Relaxed structures from a DFT study of AlF adsorbed on Al/Ni-terminated NiAl(110)

They can include metastable forms and reference structures, such as a clean host or a free molecule. Learned potentials proposed many of the starting structures, and made any amorphous part.

A slab (Al33FNi32), relaxed in rev-vdW-DF2 with the first 32 atoms held:
66
Lattice="9.9787 0 0 -3.3262 9.408 0 0 0 22.5" pbc="T T F"
Ni 0 0 6
Al 2.495 0 6
Ni 4.989 0 6
Al 7.484 0 6
Al -0.832 2.352 6
Ni 1.663 2.352 6
Al 4.158 2.352 6
Ni 6.652 2.352 6
Ni -1.663 4.704 6
Al 0.832 4.704 6
Ni 3.326 4.704 6
Al 5.821 4.704 6
Al -2.495 7.056 6
Ni 0 7.056 6
Al 2.495 7.056 6
Ni 4.989 7.056 6
Al 0.832 1.176 8.037
Ni 3.326 1.176 8.037
Al 5.821 1.176 8.037
Ni 8.316 1.176 8.037
Ni 0 3.528 8.037
Al 2.495 3.528 8.037
Ni 4.989 3.528 8.037
Al 7.484 3.528 8.037
Al -0.832 5.88 8.037
Ni 1.663 5.88 8.037
Al 4.158 5.88 8.037
Ni 6.653 5.88 8.037
Ni -1.663 8.232 8.037
Al 0.832 8.232 8.037
Ni 3.326 8.232 8.037
Al 5.821 8.232 8.037
Ni 4.989 0.008 10.038
Al 7.484 0 10.046
Ni 1.671 2.354 10.038
Ni 6.643 2.363 10.045
Al 0.832 4.704 10.046
Ni 3.341 4.698 10.045
Ni 8.302 4.71 10.045
Ni 5 7.044 10.045
Ni -0.008 7.054 10.038
Ni 6.654 9.4 10.038
Al 2.495 0 10.069
Al -0.822 2.345 10.052
Al 4.157 2.35 10.07
Al 5.821 4.704 10.059
Al -2.494 7.057 10.07
Al 2.486 7.062 10.052
Ni 8.326 1.141 11.97
Ni 3.326 1.175 11.994
Ni 0.037 3.53 11.97
Ni 1.627 5.878 11.97
Ni -1.662 8.233 11.994
Ni 3.316 8.267 11.97
Ni 5 3.542 12.052
Al 7.561 3.474 12.111
Al 4.082 5.934 12.111
Ni 6.642 5.864 12.053
Al 0.839 1.171 12.172
Al 5.823 1.189 12.181
Al 2.507 3.534 12.181
Al -0.843 5.874 12.18
Al 0.825 8.237 12.172
Al 5.82 8.218 12.181
Al 5.819 4.703 13.919
F 5.821 4.703 15.576

A slab (Al33FNi32), relaxed in rev-vdW-DF2 with the first 32 atoms held:
66
Lattice="9.9787 0 0 -3.3262 9.408 0 0 0 22.5" pbc="T T F"
Ni 0 0 6
Al 2.495 0 6
Ni 4.989 0 6
Al 7.484 0 6
Al -0.832 2.352 6
Ni 1.663 2.352 6
Al 4.158 2.352 6
Ni 6.652 2.352 6
Ni -1.663 4.704 6
Al 0.832 4.704 6
Ni 3.326 4.704 6
Al 5.821 4.704 6
Al -2.495 7.056 6
Ni 0 7.056 6
Al 2.495 7.056 6
Ni 4.989 7.056 6
Al 0.832 1.176 8.037
Ni 3.326 1.176 8.037
Al 5.821 1.176 8.037
Ni 8.316 1.176 8.037
Ni 0 3.528 8.037
Al 2.495 3.528 8.037
Ni 4.989 3.528 8.037
Al 7.484 3.528 8.037
Al -0.832 5.88 8.037
Ni 1.663 5.88 8.037
Al 4.158 5.88 8.037
Ni 6.653 5.88 8.037
Ni -1.663 8.232 8.037
Al 0.832 8.232 8.037
Ni 3.326 8.232 8.037
Al 5.821 8.232 8.037
Ni 0.008 0.001 10.037
Ni 4.979 0.011 10.045
Ni 1.677 2.346 10.045
Al -0.832 2.352 10.047
Ni 6.639 2.358 10.045
Ni 3.337 4.693 10.045
Ni 8.307 4.702 10.037
Ni 4.99 7.048 10.037
Ni -0.001 7.064 10.037
Al 2.495 7.056 10.047
Al 4.158 2.352 10.058
Al 0.823 4.71 10.052
Al 5.822 4.706 10.071
Al -2.495 7.056 10.069
Al -0.833 9.406 10.07
Al 4.166 9.402 10.052
Ni 3.337 1.191 12.05
Ni 8.352 1.177 11.97
Ni -0.036 3.526 11.971
Ni 1.653 5.915 11.971
Ni 6.654 5.882 11.995
Ni -1.664 8.23 11.995
Ni 3.337 8.197 11.971
Al 5.897 1.122 12.11
Ni 4.978 3.512 12.051
Al 2.419 3.582 12.112
Al 0.844 1.182 12.18
Al 7.472 3.522 12.181
Al -0.838 5.885 12.171
Al 4.157 5.866 12.18
Al 0.833 8.246 12.181
Al 5.828 8.227 12.172
Al 4.159 2.349 13.919
F 4.163 2.344 15.577
